Relaxed structures: R-3m Ti5Al2C3(0001) on P63/mmc Ti2AlN(0001)

7 cells of Ti5Al2C3(0001) on 7 of Ti2AlN(0001), with [14-50] along [5-4-10]; the film is strained by −2.8% and −2.8% in the plane and +1.6% along its normal. The learned potential PET-MAD placed the film on the substrate, for up to three pairs of terminations. DFT then relaxed up to 6 Å on each side of the interface, with the rest of the substrate held and the rest of the film rigid, and the same atoms of each slab alone.

The interface (28 Al, 21 C, 14 N and 63 Ti atoms), relaxed in r2SCAN+rVV10:
126
Lattice="-1.4876 7.7296 0 -5.9502 -5.1531 0 0 0 40.96" pbc="T T F"
Al -5.949 -3.438 6.546
Al -4.462 -0.862 6.546
Al -1.486 -0.862 6.546
Al -5.949 1.715 6.546
Al -2.974 1.715 6.546
Al -4.462 4.291 6.546
Al -1.486 4.291 6.546
Ti -5.95 -1.719 8.774
Ti -2.975 -1.719 8.774
Ti -4.463 0.858 8.774
Ti -1.488 0.858 8.774
Ti -5.951 3.434 8.774
Ti -2.975 3.434 8.774
Ti -1.488 6.011 8.774
N -4.464 -2.576 9.945
N -5.951 0.001 9.945
N -2.976 0.001 9.945
N -0.001 0.001 9.945
N -4.464 2.577 9.945
N -1.489 2.577 9.945
N -2.976 5.154 9.945
Ti -5.951 -3.435 11.107
Ti -4.464 -0.859 11.107
Ti -1.489 -0.859 11.107
Ti -5.951 1.718 11.107
Ti -2.976 1.718 11.107
Ti -4.464 4.294 11.107
Ti -1.488 4.294 11.107
Al -5.95 -1.718 13.313
Al -2.975 -1.718 13.313
Al -4.463 0.859 13.313
Al -1.488 0.859 13.313
Al -5.95 3.435 13.313
Al -2.975 3.435 13.313
Al -1.488 6.012 13.313
Ti -5.95 -3.429 15.545
Ti -4.461 -0.861 15.546
Ti -1.49 -0.861 15.549
Ti -2.975 1.72 15.543
Ti -4.469 4.292 15.549
Ti -1.489 4.3 15.549
Ti -5.951 1.711 15.551
N -4.471 -2.579 16.717
N -5.939 0.013 16.714
N -2.972 -0.007 16.706
N -0.011 -0.002 16.695
N -4.466 2.58 16.709
N -1.491 2.58 16.703
N -2.972 5.144 16.707
Ti -5.961 -1.692 17.843
Ti -2.966 -1.748 17.846
Ti -5.982 3.427 17.848
Ti -4.422 0.882 17.859
Ti -1.505 0.865 17.853
Ti -2.971 3.421 17.875
Ti -1.484 6.013 17.876
Ti -0.366 -0.069 20.415
Ti -5.516 0.666 20.44
Ti -2.722 1.782 20.413
Ti -5.016 3.62 20.446
Ti -2.29 4.734 20.433
Ti -5.902 -2.3 20.462
Ti -3.142 -1.133 20.463
C -4.195 -2.514 21.55
C -3.789 0.437 21.545
C -1.016 1.525 21.544
C -6.113 2.272 21.548
C -6.544 -0.683 21.555
C -3.345 3.375 21.551
C -2.926 6.325 21.554
Ti -5.261 -3.868 22.849
Ti -2.076 0.187 22.849
Ti -1.23 6.075 22.85
Ti -4.843 -0.921 22.853
Ti -4.415 2.023 22.852
Ti -1.653 3.127 22.852
Ti -3.988 4.973 22.854
C -5.902 -2.271 24.157
C -3.14 -1.165 24.157
C -0.377 -0.061 24.151
C -5.478 0.675 24.154
C -2.716 1.778 24.153
C -5.053 3.621 24.154
C -2.288 4.724 24.154
Ti -4.202 -2.515 25.259
Ti -6.54 -0.674 25.259
Ti -3.777 0.43 25.259
Ti -1.014 1.534 25.259
Ti -6.115 2.27 25.259
Ti -3.352 3.375 25.259
Ti -2.927 6.319 25.259
Al -5.263 -3.862 27.561
Al -4.838 -0.918 27.561
Al -2.076 0.187 27.561
Al -4.413 2.027 27.561
Al -1.651 3.131 27.561
Al -3.988 4.972 27.561
Al -1.226 6.076 27.561
Ti -4.2 -2.517 29.829
Ti -6.537 -0.677 29.829
Ti -3.775 0.427 29.829
Ti -1.012 1.531 29.829
Ti -6.112 2.268 29.829
Ti -3.35 3.372 29.829
Ti -2.925 6.316 29.829
C -5.9 -2.273 30.996
C -3.138 -1.169 30.996
C -0.375 -0.065 30.996
C -5.475 0.671 30.996
C -2.712 1.775 30.996
C -5.05 3.616 30.996
C -2.288 4.72 30.996
Ti -5.263 -3.868 32.176
Ti -4.838 -0.924 32.176
Ti -2.075 0.181 32.176
Ti -4.412 2.021 32.176
Ti -1.65 3.125 32.176
Ti -3.987 4.966 32.176
Ti -1.225 6.07 32.176
Al -4.194 -2.52 34.433
Al -6.532 -0.679 34.433
Al -3.769 0.425 34.433
Al -1.007 1.529 34.433
Al -6.107 2.265 34.433
Al -3.344 3.37 34.433
Al -2.919 6.314 34.433

The strained slab of R-3m Ti5Al2C3(0001) alone (14 Al, 21 C and 35 Ti atoms), relaxed in r2SCAN+rVV10:
70
Lattice="-1.4876 7.7296 0 -5.9502 -5.1531 0 0 0 28" pbc="T T F"
Ti -5.906 -2.268 7.034
Ti -3.143 -1.164 7.034
Ti -0.381 -0.059 7.034
Ti -5.481 0.677 7.034
Ti -2.718 1.781 7.034
Ti -5.056 3.622 7.034
Ti -2.293 4.726 7.034
C -4.206 -2.513 8.11
C -6.544 -0.673 8.11
C -3.781 0.431 8.11
C -1.018 1.536 8.11
C -6.119 2.272 8.11
C -3.356 3.376 8.11
C -2.931 6.321 8.11
Ti -5.269 -3.863 9.437
Ti -4.844 -0.918 9.437
Ti -2.081 0.186 9.437
Ti -4.419 2.027 9.437
Ti -1.656 3.131 9.437
Ti -3.994 4.971 9.437
Ti -1.231 6.075 9.437
C -5.906 -2.268 10.734
C -3.144 -1.164 10.734
C -0.381 -0.059 10.734
C -5.481 0.677 10.734
C -2.719 1.781 10.734
C -5.056 3.621 10.734
C -2.294 4.726 10.734
Ti -4.206 -2.513 11.838
Ti -6.543 -0.673 11.838
Ti -3.781 0.432 11.838
Ti -1.018 1.536 11.838
Ti -6.118 2.272 11.838
Ti -3.356 3.376 11.838
Ti -2.931 6.321 11.838
Al -5.267 -3.861 14.14
Al -4.842 -0.916 14.14
Al -2.08 0.188 14.14
Al -4.417 2.029 14.14
Al -1.655 3.133 14.14
Al -3.992 4.973 14.14
Al -1.23 6.078 14.14
Ti -4.204 -2.516 16.408
Ti -6.541 -0.675 16.408
Ti -3.779 0.429 16.408
Ti -1.016 1.533 16.408
Ti -6.116 2.269 16.408
Ti -3.354 3.373 16.408
Ti -2.929 6.318 16.408
C -5.904 -2.272 17.575
C -3.141 -1.167 17.575
C -0.379 -0.063 17.575
C -5.479 0.673 17.575
C -2.716 1.777 17.575
C -5.054 3.618 17.575
C -2.291 4.722 17.575
Ti -5.266 -3.867 18.755
Ti -4.841 -0.922 18.755
Ti -2.079 0.182 18.755
Ti -4.416 2.023 18.755
Ti -1.654 3.127 18.755
Ti -3.991 4.967 18.755
Ti -1.229 6.072 18.755
Al -4.198 -2.518 21.012
Al -6.536 -0.678 21.012
Al -3.773 0.426 21.012
Al -1.01 1.531 21.012
Al -6.111 2.267 21.012
Al -3.348 3.371 21.012
Al -2.923 6.316 21.012

The interface (28 Al, 21 C, 14 N and 63 Ti atoms), relaxed in r2SCAN+rVV10:
126
Lattice="-1.4876 7.7296 0 -5.9502 -5.1531 0 0 0 40.96" pbc="T T F"
Al -5.949 -3.438 6.657
Al -4.462 -0.862 6.657
Al -1.486 -0.862 6.657
Al -5.949 1.715 6.657
Al -2.974 1.715 6.657
Al -4.462 4.291 6.657
Al -1.486 4.291 6.657
Ti -5.95 -1.719 8.885
Ti -2.975 -1.719 8.885
Ti -4.463 0.858 8.885
Ti -1.488 0.858 8.885
Ti -5.951 3.434 8.885
Ti -2.975 3.434 8.885
Ti -1.488 6.011 8.885
N -4.464 -2.576 10.056
N -5.951 0.001 10.056
N -2.976 0.001 10.056
N -0.001 0.001 10.056
N -4.464 2.577 10.056
N -1.489 2.577 10.056
N -2.976 5.154 10.056
Ti -5.951 -3.435 11.218
Ti -4.464 -0.859 11.218
Ti -1.489 -0.859 11.218
Ti -5.951 1.718 11.218
Ti -2.976 1.718 11.218
Ti -4.464 4.294 11.218
Ti -1.488 4.294 11.218
Al -5.95 -1.718 13.424
Al -2.975 -1.718 13.424
Al -4.463 0.859 13.424
Al -1.488 0.859 13.424
Al -5.95 3.435 13.424
Al -2.975 3.435 13.424
Al -1.488 6.012 13.424
Ti -1.485 -0.865 15.65
Ti -2.978 1.713 15.65
Ti -4.464 4.291 15.643
Ti -5.951 -3.435 15.65
Ti -4.476 -0.863 15.661
Ti -5.943 1.702 15.66
Ti -1.482 4.303 15.661
N -5.939 -5.143 16.797
N -4.489 -2.59 16.821
N -2.97 -0.019 16.797
N -4.44 2.557 16.819
N -1.504 2.577 16.797
N -2.972 5.178 16.82
N -5.95 -0.002 16.871
Ti -1.488 0.857 17.949
Ti -6.011 -1.754 18.005
Ti -3.023 -1.743 17.961
Ti -4.399 0.824 18.006
Ti -5.906 3.402 17.961
Ti -2.971 3.487 17.961
Ti -1.489 6.081 18.007
Al -5.793 -4.066 20.233
Al -2.102 -0.695 20.232
Al -2.524 2.158 20.232
Al -4.737 -1.134 20.273
Al -5.58 1.604 20.273
Al -4.465 4.287 20.254
Al -1.588 4.664 20.275
Ti -3.57 -1.855 22.611
Ti -5.951 -0.013 22.635
Ti -3.23 1.037 22.584
Ti -0.452 2.258 22.585
Ti -5.546 2.972 22.612
Ti -2.788 3.999 22.612
Ti -2.271 6.97 22.585
C -4.69 -3.181 23.703
C -4.25 -0.273 23.728
C -1.488 0.846 23.66
C -6.575 1.59 23.728
C -3.837 2.664 23.703
C -1.076 3.799 23.728
C -3.375 5.633 23.703
Ti -5.743 -4.543 25.008
Ti -5.312 -1.608 25.017
Ti -2.54 -0.504 25.008
Ti -4.889 1.338 25.017
Ti -2.132 2.432 25.008
Ti -4.464 4.281 25.018
Ti -1.702 5.385 25.017
C -3.613 -1.853 26.309
C -5.951 -0.013 26.309
C -3.188 1.091 26.309
C -0.426 2.196 26.309
C -5.526 2.932 26.309
C -2.763 4.036 26.309
C -2.338 6.981 26.309
Ti -4.676 -3.202 27.424
Ti -4.251 -0.257 27.424
Ti -1.489 0.847 27.424
Ti -6.589 1.583 27.424
Ti -3.826 2.687 27.424
Ti -1.064 3.791 27.424
Ti -3.401 5.632 27.424
Al -5.738 -4.55 29.726
Al -5.313 -1.605 29.726
Al -2.55 -0.501 29.726
Al -4.888 1.34 29.726
Al -2.125 2.444 29.726
Al -4.463 4.284 29.726
Al -1.7 5.388 29.726
Ti -4.675 -3.205 32
Ti -4.25 -0.261 32
Ti -1.488 0.843 32
Ti -6.588 1.58 32
Ti -3.825 2.684 32
Ti -1.063 3.788 32
Ti -3.4 5.628 32
C -3.614 -1.858 33.166
C -5.951 -0.017 33.166
C -3.188 1.087 33.166
C -0.426 2.191 33.166
C -5.526 2.927 33.166
C -2.764 4.032 33.166
C -2.339 6.976 33.166
Ti -5.739 -4.558 34.349
Ti -5.314 -1.614 34.349
Ti -2.552 -0.509 34.349
Ti -4.889 1.331 34.349
Ti -2.127 2.435 34.349
Ti -4.464 4.276 34.349
Ti -1.702 5.38 34.349

The strained slab of R-3m Ti5Al2C3(0001) alone (14 Al, 21 C and 35 Ti atoms), relaxed in r2SCAN+rVV10:
70
Lattice="-1.4876 7.7296 0 -5.9502 -5.1531 0 0 0 28" pbc="T T F"
Al -5.736 -4.565 6.997
Al -5.311 -1.62 6.997
Al -2.548 -0.516 6.997
Al -4.886 1.325 6.997
Al -2.123 2.429 6.997
Al -4.461 4.269 6.997
Al -1.698 5.373 6.997
Ti -3.612 -1.866 9.266
Ti -5.949 -0.026 9.266
Ti -3.187 1.078 9.266
Ti -0.424 2.183 9.266
Ti -5.524 2.919 9.266
Ti -2.762 4.023 9.266
Ti -2.337 6.968 9.266
C -4.674 -3.215 10.381
C -4.249 -0.27 10.381
C -1.486 0.834 10.381
C -6.586 1.57 10.381
C -3.824 2.674 10.381
C -1.061 3.779 10.381
C -3.399 5.619 10.381
Ti -5.736 -4.565 11.676
Ti -5.311 -1.62 11.676
Ti -2.549 -0.516 11.676
Ti -4.886 1.325 11.676
Ti -2.123 2.429 11.676
Ti -4.461 4.269 11.676
Ti -1.699 5.373 11.676
C -3.611 -1.865 12.977
C -5.949 -0.025 12.977
C -3.186 1.079 12.977
C -0.423 2.183 12.977
C -5.524 2.92 12.977
C -2.761 4.024 12.977
C -2.336 6.968 12.977
Ti -4.674 -3.214 14.092
Ti -4.249 -0.27 14.092
Ti -1.487 0.835 14.092
Ti -6.587 1.571 14.092
Ti -3.824 2.675 14.092
Ti -1.062 3.779 14.092
Ti -3.399 5.62 14.092
Al -5.736 -4.562 16.394
Al -5.311 -1.617 16.394
Al -2.548 -0.513 16.394
Al -4.886 1.328 16.394
Al -2.123 2.432 16.394
Al -4.461 4.272 16.394
Al -1.698 5.376 16.394
Ti -4.673 -3.218 18.667
Ti -4.248 -0.273 18.667
Ti -1.486 0.831 18.667
Ti -6.586 1.567 18.667
Ti -3.823 2.672 18.667
Ti -1.061 3.776 18.667
Ti -3.398 5.616 18.667
C -3.611 -1.87 19.834
C -5.949 -0.029 19.834
C -3.186 1.075 19.834
C -0.424 2.179 19.834
C -5.524 2.915 19.834
C -2.761 4.019 19.834
C -2.336 6.964 19.834
Ti -5.737 -4.57 21.016
Ti -5.312 -1.626 21.016
Ti -2.55 -0.521 21.016
Ti -4.887 1.319 21.016
Ti -2.124 2.423 21.016
Ti -4.462 4.264 21.016
Ti -1.7 5.368 21.016

The interface (28 Al, 21 C, 14 N and 63 Ti atoms), relaxed in r2SCAN+rVV10:
126
Lattice="-1.4876 7.7296 0 -5.9502 -5.1531 0 0 0 40.96" pbc="T T F"
Al -5.949 -3.438 6.666
Al -4.462 -0.862 6.666
Al -1.486 -0.862 6.666
Al -5.949 1.715 6.666
Al -2.974 1.715 6.666
Al -4.462 4.291 6.666
Al -1.486 4.291 6.666
Ti -5.95 -1.719 8.894
Ti -2.975 -1.719 8.894
Ti -4.463 0.858 8.894
Ti -1.488 0.858 8.894
Ti -5.951 3.434 8.894
Ti -2.975 3.434 8.894
Ti -1.488 6.011 8.894
N -4.464 -2.576 10.065
N -5.951 0.001 10.065
N -2.976 0.001 10.065
N -0.001 0.001 10.065
N -4.464 2.577 10.065
N -1.489 2.577 10.065
N -2.976 5.154 10.065
Ti -5.951 -3.435 11.227
Ti -4.464 -0.859 11.227
Ti -1.489 -0.859 11.227
Ti -5.951 1.718 11.227
Ti -2.976 1.718 11.227
Ti -4.464 4.294 11.227
Ti -1.488 4.294 11.227
Al -5.95 -1.718 13.433
Al -2.975 -1.718 13.433
Al -4.463 0.859 13.433
Al -1.488 0.859 13.433
Al -5.95 3.435 13.433
Al -2.975 3.435 13.433
Al -1.488 6.012 13.433
Ti -5.947 -3.44 15.658
Ti -4.461 -0.857 15.659
Ti -1.487 -0.861 15.652
Ti -5.943 1.728 15.671
Ti -2.988 1.716 15.671
Ti -4.455 4.28 15.67
Ti -1.491 4.291 15.658
N -5.946 -5.126 16.829
N -4.45 -2.564 16.805
N -5.966 0.002 16.805
N -3 -0.012 16.83
N -1.48 2.559 16.805
N -2.951 5.135 16.829
N -4.461 2.576 16.883
Ti -5.949 -1.718 17.952
Ti -2.928 -1.75 17.971
Ti -4.524 0.823 18.017
Ti -1.535 0.836 17.971
Ti -2.908 3.401 18.017
Ti -5.951 3.508 18.017
Ti -1.481 6.068 17.971
Al -4.303 -1.498 20.241
Al -0.625 1.897 20.241
Al -1.012 4.747 20.241
Al -1.485 -0.862 20.263
Al -3.256 1.435 20.284
Al -6.048 2.104 20.285
Al -4.079 4.184 20.283
Ti -5.235 -3.329 22.574
Ti -2.566 -2.17 22.61
Ti -4.907 -0.305 22.575
Ti -2.071 0.73 22.61
Ti -4.457 2.572 22.635
Ti -1.74 3.621 22.576
Ti -1.296 6.581 22.611
C -5.944 -1.722 23.71
C -3.194 -0.594 23.762
C -0.392 0.486 23.762
C -5.531 1.229 23.79
C -2.756 2.313 23.79
C -5.082 4.175 23.791
C -2.345 5.249 23.762
Ti -4.256 -1.953 24.924
Ti -1.481 -0.863 24.938
Ti -6.588 -0.144 24.925
Ti -3.818 0.976 24.944
Ti -1.037 2.085 24.925
Ti -6.158 2.819 24.944
Ti -3.392 3.924 24.944
Al -5.306 -3.316 27.224
Al -4.881 -0.371 27.224
Al -2.119 0.733 27.224
Al -7.219 1.469 27.224
Al -4.456 2.573 27.224
Al -1.694 3.678 27.224
Al -4.031 5.518 27.224
Ti -4.244 -1.968 29.525
Ti -1.481 -0.864 29.525
Ti -6.581 -0.128 29.525
Ti -3.819 0.976 29.525
Ti -1.056 2.081 29.525
Ti -6.156 2.817 29.525
Ti -3.394 3.921 29.525
C -5.943 -1.722 30.638
C -3.181 -0.618 30.638
C -0.418 0.486 30.638
C -5.518 1.222 30.638
C -2.756 2.326 30.638
C -5.093 4.167 30.638
C -2.331 5.271 30.638
Ti -5.307 -3.319 31.937
Ti -4.882 -0.374 31.937
Ti -2.12 0.73 31.937
Ti -7.22 1.466 31.937
Ti -4.457 2.571 31.937
Ti -1.695 3.675 31.937
Ti -4.032 5.515 31.937
C -4.243 -1.97 33.27
C -1.481 -0.865 33.27
C -6.581 -0.129 33.27
C -3.818 0.975 33.27
C -1.056 2.079 33.27
C -6.156 2.815 33.27
C -3.393 3.92 33.27
Ti -5.945 -1.726 34.376
Ti -3.182 -0.621 34.376
Ti -0.419 0.483 34.376
Ti -5.52 1.219 34.376
Ti -2.757 2.323 34.376
Ti -5.095 4.164 34.376
Ti -2.332 5.268 34.376

The strained slab of R-3m Ti5Al2C3(0001) alone (14 Al, 21 C and 35 Ti atoms), relaxed in r2SCAN+rVV10:
70
Lattice="-1.4876 7.7296 0 -5.9502 -5.1531 0 0 0 28" pbc="T T F"
Al -4.239 -1.972 6.98
Al -1.477 -0.867 6.98
Al -6.577 -0.131 6.98
Al -3.814 0.973 6.98
Al -1.052 2.077 6.98
Al -6.152 2.813 6.98
Al -3.389 3.917 6.98
Ti -5.302 -3.32 9.233
Ti -4.877 -0.375 9.233
Ti -2.115 0.729 9.233
Ti -7.215 1.465 9.233
Ti -4.452 2.569 9.233
Ti -1.69 3.674 9.233
Ti -4.027 5.514 9.233
C -5.94 -1.725 10.412
C -3.177 -0.62 10.412
C -0.415 0.484 10.412
C -5.515 1.22 10.412
C -2.752 2.324 10.412
C -5.09 4.165 10.412
C -2.327 5.269 10.412
Ti -4.24 -1.97 11.571
Ti -1.477 -0.866 11.57
Ti -6.577 -0.13 11.57
Ti -3.815 0.975 11.571
Ti -1.052 2.079 11.571
Ti -6.152 2.815 11.57
Ti -3.39 3.919 11.57
Al -5.303 -3.316 13.861
Al -4.878 -0.372 13.861
Al -2.115 0.733 13.861
Al -7.215 1.469 13.861
Al -4.453 2.573 13.861
Al -1.69 3.677 13.861
Al -4.028 5.518 13.861
Ti -4.24 -1.969 16.162
Ti -1.477 -0.864 16.162
Ti -6.578 -0.128 16.162
Ti -3.815 0.976 16.162
Ti -1.052 2.08 16.162
Ti -6.153 2.816 16.162
Ti -3.39 3.921 16.162
C -5.94 -1.723 17.275
C -3.177 -0.619 17.275
C -0.414 0.486 17.275
C -5.515 1.222 17.275
C -2.752 2.326 17.275
C -5.09 4.166 17.275
C -2.327 5.271 17.275
Ti -5.303 -3.319 18.574
Ti -4.879 -0.374 18.574
Ti -2.116 0.73 18.574
Ti -7.216 1.466 18.574
Ti -4.454 2.57 18.574
Ti -1.691 3.674 18.574
Ti -4.029 5.515 18.574
C -4.24 -1.97 19.907
C -1.477 -0.866 19.907
C -6.577 -0.129 19.907
C -3.815 0.975 19.907
C -1.052 2.079 19.907
C -6.152 2.815 19.907
C -3.39 3.919 19.907
Ti -5.941 -1.726 21.012
Ti -3.178 -0.622 21.012
Ti -0.416 0.482 21.012
Ti -5.516 1.219 21.012
Ti -2.753 2.323 21.012
Ti -5.091 4.163 21.012
Ti -2.328 5.268 21.012
